Relaxed structures: amorphous Ti58Nb33Zr9 oxide

A learned potential made each cell by melting and quenching, and DFT then relaxed it at 0 K.

A cell of the glass, with its volume free (Nb10O67Ti18Zr3), relaxed in r2SCAN+rVV10:
98
Lattice="10.5346 0 0 0 10.5346 0 0 0 10.5346" pbc="T T T"
O 3.334 1.499 0.049
O 5.903 2.312 0.057
O 9.079 6.67 0.223
O 4.079 4.581 0.289
O 10.458 8.888 0.444
Ti 9.509 10.475 0.376
Ti 3.452 6.231 0.722
O 5.556 10.343 0.909
O 1.647 3.047 0.994
O 1.819 7.102 1.15
O 6.662 7.505 1.131
Nb 10.425 7.287 1.409
Nb 6.966 9.257 1.497
O 2.788 9.795 1.627
O 7.823 3.675 1.665
Nb 2.527 1.292 1.831
Zr 7.672 5.791 1.761
O 10.511 5.321 1.929
O 8.689 10.385 1.996
O 0.745 0.576 2.221
O 4.106 7.251 2.166
Ti 1.222 4.144 2.472
O 2.826 5.008 2.468
O 5.849 5.328 2.66
O 8.909 7.388 2.701
Nb 2.581 8.343 2.726
O 4.002 1.25 2.887
O 0.627 8.296 3.087
O 9.374 2.218 3.219
O 6.688 9.237 3.297
O 2.066 2.597 3.391
Ti 7.839 3.153 3.45
Ti 9.975 0.596 3.474
O 6.427 2.107 3.622
Nb 4.337 5.508 3.683
O 8.243 4.964 3.858
O 2.713 6.752 4.272
O 0.455 4.05 4.391
Ti 9.662 7.981 4.438
O 2.873 9.277 4.37
O 9.046 9.848 4.458
Ti 4.955 1.545 4.555
O 4.364 3.92 4.649
O 5.063 6.86 4.945
O 0.66 1.109 4.975
O 5.482 10.506 4.987
Ti 1.632 2.769 5.126
Ti 7.171 9.608 5.09
O 10.174 6.432 5.187
O 7.914 7.778 5.208
Nb 9.382 4.722 5.531
O 3.095 1.474 5.595
O 8.275 3.05 5.559
Ti 3.415 7.648 5.726
Ti 2.044 10.446 5.734
O 0.555 8.823 5.811
O 5.723 2.29 6.284
O 2.525 4.083 6.445
O 7.814 0.224 6.53
Zr 6.541 6.782 6.554
Ti 4.503 3.648 6.748
O 6.351 8.893 6.68
O 3.248 9.254 6.716
O 8.207 5.52 6.836
O 5.545 5.006 6.935
O 2.091 6.935 6.939
O 0.019 4.198 6.992
Ti 7.513 2.109 7.077
O 4.582 7.295 7.339
O 1.26 0.169 7.384
Ti 1.48 5.271 7.537
O 9.426 1.804 7.712
Nb 0.56 8.445 7.682
O 9.445 9.236 8.078
O 10.475 6.704 8.21
Nb 7.462 9.55 8.163
O 7.456 7.443 8.343
O 7.449 3.316 8.426
O 4.188 3.075 8.484
O 6.704 0.801 8.6
Nb 3.993 8.609 8.551
O 3.849 0.137 8.7
O 1.64 2.399 8.695
Zr 8.588 5.797 8.949
Ti 2.045 0.545 8.991
O 1.947 8.957 8.991
Nb 10.254 2.466 9.144
O 2.107 4.973 9.182
O 5.675 9.185 9.179
O 9.725 4.182 9.623
Ti 3.075 3.445 9.84
Ti 5.275 0.721 9.888
O 3.854 7.328 9.92
O 0.516 0.719 10.05
O 8.01 9.659 10.209
O 7.182 5.09 10.305
O 8.855 1.799 10.427
Ti 7.418 3.178 10.359

A cell of the glass, with its volume free (Nb10O67Ti18Zr3), relaxed in r2SCAN+rVV10:
98
Lattice="10.6222 0 0 0 10.6222 0 0 0 10.6222" pbc="T T T"
O 6.886 3.178 0.046
Ti 2.722 1.066 0.46
O 2.318 5.151 0.453
O 9.227 8.264 0.506
O 3.758 9.982 0.593
O 9.224 1.774 0.87
O 4.782 4.215 0.879
O 4.811 7.118 0.941
Ti 3.064 8.275 1.125
Ti 6.476 4.05 1.548
Nb 8.928 6.724 1.533
O 1.415 8.672 1.641
O 6.098 10.601 1.589
O 1.307 1.302 1.666
O 0.116 6.051 1.659
Ti 3.369 5.053 1.961
O 7.66 5.381 2.049
O 3.852 1.471 2.085
O 7.323 7.956 2.198
Ti 10.028 1.289 2.349
O 2.658 6.719 2.479
O 4.233 8.671 2.73
O 9.339 10.261 2.699
O 2.578 3.733 2.832
Ti 5.618 7.43 2.818
O 5.057 5.563 2.927
Nb 4.792 10.588 3.017
Ti 1.013 7.482 3.095
O 9.614 7.675 3.176
Ti 2.413 1.951 3.315
O 8.72 2.251 3.288
O 6.29 3.298 3.251
Nb 8.181 9.13 3.667
O 3.032 0.071 3.934
O 0.575 1.835 3.999
O 6.209 9.156 3.975
O 5.509 1.155 4.279
O 0.884 5.917 4.332
Ti 7.404 2.124 4.423
O 1.502 8.561 4.443
Ti 6.075 4.87 4.455
O 6.342 6.709 4.559
O 7.978 0.199 4.857
O 2.992 2.393 5.049
O 7.482 3.912 5.333
O 8.319 8.327 5.374
O 4.111 8.479 5.487
Ti 2.682 9.518 5.5
O 4.79 4.517 5.606
Nb 0.365 2.032 5.94
O 9.128 2.116 5.942
Nb 4.468 1.932 6.139
Nb 0.732 5.656 6.09
O 1.199 0.28 6.194
Zr 5.98 8.027 6.159
O 0.955 3.755 6.294
O 6.494 1.862 6.366
O 9.494 5.737 6.421
O 3.914 0.331 6.581
Ti 7.947 0.188 6.787
O 0.436 7.543 6.752
Ti 9.206 7.589 6.841
O 2.513 6.003 6.964
O 6.599 9.712 7.048
Ti 7.688 3.198 7.147
O 7.366 6.711 7.176
Ti 4.135 5.208 7.291
O 2.315 9.059 7.405
O 9.363 9.728 7.446
O 4.906 6.855 7.537
O 4.135 3.083 7.638
O 0.23 1.71 7.928
O 6.473 4.274 8.011
O 8.04 1.568 8.171
Nb 0.968 10.467 8.194
O 8.898 3.975 8.41
Ti 1.77 7.573 8.375
O 8.946 7.478 8.703
Nb 7.92 5.703 8.771
O 0.794 5.952 8.839
O 4.175 5.151 9.147
O 0.582 8.699 9.149
O 2.227 0.397 9.333
O 5.352 8.675 9.387
O 5.326 1.143 9.475
Zr 9.48 2.131 9.56
Zr 4.974 3.235 9.641
Ti 9.23 9.182 9.59
O 10.192 0.168 9.704
Ti 4.825 6.937 9.707
O 6.586 6.127 9.934
O 2.947 7.571 9.877
O 7.62 10.042 9.88
O 0.327 3.379 10.229
Nb 5.813 10.24 10.319
O 3.201 2.565 10.356
O 9.138 5.636 10.436
Nb 0.565 5.154 10.491

A cell of the glass, with its volume free (Nb10O67Ti18Zr3), relaxed in r2SCAN+rVV10:
98
Lattice="10.5614 0 0 0 10.5614 0 0 0 10.5614" pbc="T T T"
O 4.482 4.027 0.112
O 10.142 6.681 0.088
O 1.099 9.057 0.121
Ti 10.062 0.084 0.248
O 1.517 4.328 0.189
Ti 2.669 10.054 0.159
O 10.01 2.892 0.391
O 6.86 3.209 0.668
O 1.13 0.849 0.84
O 7.391 6.909 0.773
O 8.446 0.869 0.948
Ti 1.283 2.67 1.065
Ti 8.934 7.984 1.166
O 3.135 6.032 1.387
O 5.884 1.011 1.746
O 3.544 10.116 1.735
O 3.085 2.347 1.832
O 5.897 5.282 1.759
Zr 8.418 2.877 1.931
Zr 5.122 3.117 1.929
O 9.324 4.669 1.993
O 10.031 9.791 2.092
O 7.605 8.874 2.232
Ti 6.606 6.869 2.55
O 10.128 7.423 2.631
O 0.77 2.679 2.799
O 2.174 7.893 2.86
Zr 5.07 10.031 2.989
Ti 2.735 5.977 3.187
O 5.24 7.987 3.159
Ti 8.534 10.274 3.228
O 6.718 3.303 3.358
O 4.078 4.254 3.381
O 1.127 5.382 3.381
Nb 0.765 8.824 3.424
O 8.703 1.604 3.547
Ti 9.74 5.712 3.529
O 8.005 6.417 3.467
Nb 2.275 1.764 3.576
O 1.53 0.085 3.684
O 4.255 1.224 4.114
O 6.821 10.355 4.192
O 9.36 9.462 4.588
O 9.241 4.135 4.727
O 5.844 6.048 4.668
Ti 5.407 4.331 4.766
O 3.265 6.725 4.852
O 4.405 9.431 4.968
Ti 8.034 2.67 5.129
O 2.292 2.569 5.209
O 9.877 6.449 5.314
O 1.07 8.434 5.262
Nb 4.768 7.59 5.406
O 6.516 3.22 5.835
O 4.104 4.49 6.017
O 6.817 8.035 5.963
Ti 7.156 9.896 5.952
Nb 4.247 0.742 6.078
O 8.054 1.024 6.103
O 1.22 5.013 6.384
Nb 9.762 4.987 6.511
O 2.691 0.076 6.641
O 10.513 0.351 6.642
Nb 10.447 9.011 6.604
Nb 2.51 3.82 6.813
O 9.183 3.014 6.869
O 5.725 10.488 6.941
O 8.095 5.584 7.096
O 4.221 2.244 7.228
O 8.529 9.311 7.166
O 4.547 7.716 7.282
Ti 7.943 7.384 7.394
O 1.414 2.449 7.633
Ti 9.078 1.37 7.652
O 9.936 7.411 7.81
Ti 1.474 0.708 8.034
O 1.093 9.163 8.07
O 10.365 4.727 8.479
O 3.195 4.301 8.572
O 6.094 4.256 8.728
O 6.918 7.362 8.779
O 7.75 1.261 8.894
Ti 4.725 3.17 8.877
Ti 5.102 8.078 9.034
O 10.339 0.786 9.085
O 2.629 0.792 9.399
O 1.958 6.679 9.352
Ti 0.584 7.791 9.391
O 3.685 8.9 9.739
O 5.141 1.613 9.77
O 4.842 6.445 9.9
O 8.236 4.917 9.989
O 6.177 9.583 9.997
Nb 10.085 4.771 10.258
Ti 3.069 5.491 10.279
O 9.198 9.05 10.267
Nb 6.646 0.717 10.393
Nb 6.427 5.227 10.423

A cell of the glass, with its volume free (Nb10O67Ti18Zr3), relaxed in r2SCAN+rVV10:
98
Lattice="10.5744 0 0 0 10.5744 0 0 0 10.5744" pbc="T T T"
O 10.357 1.669 0.04
Zr 1.178 8.371 0.11
O 5.27 6.382 0.437
O 10.428 6.663 0.613
O 10.186 9.55 0.628
O 0.958 4.084 0.688
O 5.746 3.286 0.948
Ti 9.891 5.088 0.933
O 2.045 10.312 0.91
O 7.875 5.206 0.985
O 7.607 7.823 1.021
Nb 3.577 6.44 1.081
O 3.361 4.471 1.176
Ti 8.329 9.601 1.167
Ti 0.398 0.648 1.432
O 2.134 7.792 1.766
O 4.442 8.186 2.018
O 9.16 0.655 2.168
Nb 6.766 4.073 2.212
Ti 6.281 7.883 2.272
O 6.643 9.788 2.325
O 1.367 1.893 2.442
Ti 2.991 9.435 2.51
Zr 1.889 3.884 2.567
O 8.531 3.408 2.715
O 6.111 5.965 2.739
O 4.121 0.264 2.816
O 6.662 1.855 2.973
O 0.083 4.786 2.973
O 9.294 8.754 2.984
O 2.878 5.749 3.116
O 1.109 10.178 3.273
Ti 5.751 0.383 3.61
Ti 8.421 1.517 3.629
O 6.984 7.834 3.992
O 6.014 4.11 4.107
O 3.046 8.698 4.225
O 10.195 2.054 4.293
O 0.773 7.334 4.329
Nb 10.416 8.923 4.32
Ti 1.288 1.33 4.46
O 2.153 3.064 4.473
Nb 9.504 4.187 4.465
O 7.793 0.097 4.582
Nb 2.647 6.828 4.632
O 8.34 5.564 4.669
Nb 6.327 6.099 4.767
O 4.572 6.711 4.997
O 5.44 9.605 5.038
O 5.309 1.647 5.251
O 8.096 2.849 5.253
O 3.048 0.354 5.595
O 0.362 10.492 5.61
Ti 6.378 3.08 5.755
O 9.155 8.447 5.812
Nb 7.186 9.053 5.78
O 0.043 4.186 5.898
O 2.24 5.614 5.992
Ti 3.8 9.335 6.087
O 6.239 4.898 6.349
O 6.783 7.365 6.388
Ti 1.785 3.772 6.509
Ti 3.861 1.788 6.591
O 1.626 1.967 6.64
O 3.713 3.635 6.579
O 2.523 7.99 6.599
O 0.182 6.461 7.041
Ti 0.314 0.498 7.42
O 7.2 9.935 7.409
O 5.878 2.779 7.597
O 4.629 9.643 7.601
Nb 9.686 7.802 7.714
O 9.739 1.92 7.775
Ti 5.1 4.837 7.859
O 3.969 6.234 7.885
Nb 2.071 6.548 7.905
O 9.864 9.68 7.995
O 3.845 1.415 8.303
O 1.743 4.502 8.298
O 1.572 0.18 8.671
O 0.849 7.845 8.766
O 6.532 5.193 8.971
O 8.571 7.081 8.969
Ti 6.167 9.673 8.982
O 4.22 3.996 9.3
O 6.131 7.979 9.313
Nb 9.17 2.515 9.442
Ti 3.089 0.101 9.702
O 7.405 2.154 9.739
Zr 5.36 2.314 9.652
O 9.484 4.282 9.757
O 3.07 8.899 9.83
Ti 7.062 6.512 10.029
O 5.073 0.291 10.063
Ti 2.504 3.817 10.094
O 2.488 6.351 10.099
O 7.64 10.062 10.201
O 2.869 2.139 10.443

A cell of the glass, with its volume free (Nb12O70Ti18Zr2), relaxed in r2SCAN+rVV10:
102
Lattice="10.905 0 0 0 10.905 0 0 0 10.905" pbc="T T T"
O 6.196 5.566 0.027
O 9.919 8.983 0.187
Nb 2.143 3.712 0.319
Ti 5.272 9.136 0.298
O 6.952 9.972 0.322
O 2.643 5.463 0.403
O 0.374 6.776 0.385
O 0.31 1.145 0.707
Ti 7.273 4.44 0.892
Nb 9.503 7.09 0.915
Ti 2.087 7.305 0.871
O 1.492 9.097 0.91
O 8.858 5.309 1.049
O 4.372 10.679 1.085
O 3.96 2.667 1.252
O 5.697 8.121 1.721
O 8.818 2.131 1.865
O 1.374 3.144 1.917
O 8.418 8.259 2.004
O 5.96 1.384 2.352
O 6.428 4.032 2.438
Ti 0.808 1.436 2.601
O 2.397 0.596 2.657
Ti 4.783 3.378 2.72
O 2.395 7.1 2.651
Nb 4.259 0.424 2.947
O 10.304 6.783 2.857
O 10.562 10.787 2.907
Ti 7.658 1.312 2.972
Nb 6.947 8.49 3.125
O 3.839 4.812 3.391
O 7.956 10.414 3.442
O 5.369 9.885 3.526
O 7.18 6.707 3.651
O 4.369 2.097 4.033
O 0.35 2.086 4.189
Nb 3.199 6.365 4.227
O 4.673 7.514 4.198
Ti 9.705 10.089 4.284
O 7.69 2.206 4.557
Nb 10.519 7.058 4.621
O 0.416 8.881 4.632
O 8.949 8.33 4.755
O 3.547 10.726 4.854
O 1.296 6.037 4.982
O 6.61 8.621 5.249
Nb 4.693 9.191 5.369
O 9.168 5.953 5.541
Ti 7.466 6.931 5.459
O 9.631 0.518 5.582
O 2.955 8.201 5.604
O 6.16 5.603 5.743
O 2.292 2.227 5.826
Ti 0.527 1.557 5.914
Nb 3.978 1.6 6.042
O 5.623 0.202 6.129
Ti 8.529 2.113 6.133
O 3.414 5.551 6.118
Ti 1.412 8.899 6.316
O 10.285 2.874 6.505
O 4.95 3.093 6.489
O 1.133 10.724 6.454
O 0.416 7.507 6.809
O 7.978 3.799 6.918
Ti 5.026 4.928 6.884
Ti 1.635 5.815 7.086
O 5.001 9.037 7.282
O 7.478 1.432 7.473
Ti 8.898 5.325 7.456
O 7.685 6.816 7.48
O 3.654 0.858 7.803
O 1.872 4.156 7.78
O 10.677 5.23 7.764
O 0.923 1.693 8.05
O 2.545 9.235 7.951
Nb 6.004 10.876 8.012
O 4.989 6.494 8.099
Ti 1.865 0.115 8.341
Ti 0.287 3.396 8.336
O 2.515 6.746 8.385
O 6.027 4.419 8.513
O 7.472 9.852 8.462
Ti 7.34 3.031 8.697
Nb 3.885 8.036 8.729
O 9.288 2.759 8.907
O 0.364 10.054 9.023
O 5.853 1.586 9.211
O 8.273 5.076 9.176
Nb 6.685 6.331 9.224
O 4.792 10.219 9.504
O 5.784 7.999 9.733
O 3.095 2.84 9.86
O 2.308 0.258 10.14
Ti 8.281 9.544 10.154
O 9.203 0.296 10.298
O 0.41 3.503 10.261
O 8.229 7.477 10.25
Zr 4.141 1.205 10.355
O 3.512 8.061 10.632
O 7.502 3.007 10.656
Zr 9.546 2.179 10.842
Nb 0.426 10.273 10.857

A cell of the glass, with its volume free (Nb10O69Ti19Zr3), relaxed in r2SCAN+rVV10:
101
Lattice="10.5787 0 0 0 10.5787 0 0 0 10.5787" pbc="T T T"
O 10.208 4.309 0.402
O 2.239 4.75 0.504
O 7.165 7.698 0.584
O 6.72 3.887 0.717
O 9.311 9.527 0.725
Nb 5.956 0.246 0.913
O 7.435 1.507 0.943
Nb 1.308 3.174 0.913
O 4.081 10.437 0.932
Ti 8.939 7.812 1.044
O 10.551 1.356 1.274
Ti 6.565 5.817 1.346
O 2.43 1.794 1.569
O 4.552 5.547 1.646
O 8.414 5.81 1.613
O 3.614 7.888 1.584
O 1.477 9.347 1.643
O 0.161 6.894 1.84
O 5.259 1.902 1.991
O 6.495 9.752 2.313
Ti 0.976 0.32 2.4
Ti 6.942 2.824 2.397
Ti 9.594 4.545 2.413
O 8.749 3.029 2.579
O 0.735 3.775 2.559
O 6.161 7.011 2.917
Ti 3.698 1.749 2.978
O 8.752 8.14 3.042
O 6.582 4.557 3.055
Nb 4.001 6.987 3.113
Nb 0.515 8.129 3.233
O 10.539 9.888 3.548
O 2.601 5.792 3.566
Ti 7.153 8.644 3.696
O 2.325 0.548 3.754
O 3.568 3.238 3.864
O 2.376 8.291 3.963
O 4.657 0.569 4.168
O 9.469 5.087 4.226
O 6.71 2.219 4.304
O 4.73 8.481 4.344
Ti 6.499 5.631 4.559
Ti 3.344 9.847 4.817
O 4.756 5.865 4.866
O 0.214 7.266 4.902
O 7.296 10.086 4.945
Ti 2.796 4.531 4.967
O 1.124 3.581 5.139
O 9.817 1.183 5.289
O 6.911 7.422 5.268
Nb 6.046 0.99 5.461
Nb 10.396 5.148 5.832
O 7.175 4.744 5.999
O 1.919 9.668 6.039
O 1.619 5.756 6.144
Ti 0.448 2.095 6.163
Nb 1.582 7.826 6.318
Nb 5.267 7.891 6.33
O 4.696 9.934 6.277
O 9.277 8.611 6.41
O 3.727 4.08 6.473
O 2.21 1.615 6.704
O 3.421 7.567 6.654
Zr 8.957 10.507 6.679
O 5.014 1.754 6.963
O 10.061 3.507 7.038
O 9.252 6.003 7.016
O 7.135 0.648 7.195
O 5.69 6.434 7.503
O 0.032 0.901 7.722
Ti 7.253 5.373 7.708
O 6.081 8.874 7.794
O 0.754 7.84 7.921
Ti 4.386 3.41 7.955
Ti 9.38 7.88 8.089
Ti 5.469 0.14 8.237
O 6.161 3.845 8.367
Nb 2.108 1.104 8.487
O 7.75 7.092 8.577
O 9.056 9.625 8.671
O 3.604 10.402 8.738
O 0.573 5.12 8.824
Ti 9.956 3.705 8.998
O 3.797 4.959 9.008
O 3.233 2.445 9.09
O 8.308 4.463 9.093
O 8.774 2.069 9.39
O 5.789 1.543 9.534
Ti 6.231 7.814 9.463
O 0.769 2.368 9.642
O 4.323 7.864 9.66
Ti 7.116 2.873 9.808
O 1.286 10.326 9.755
O 6.232 9.758 9.912
Zr 9.906 0.448 10.041
O 9.834 7.206 10.03
O 5.835 6.017 10.164
O 2.09 7.138 10.246
Ti 0.619 6.025 10.37
Nb 3.807 6.032 10.442
Zr 2.882 9.158 10.548
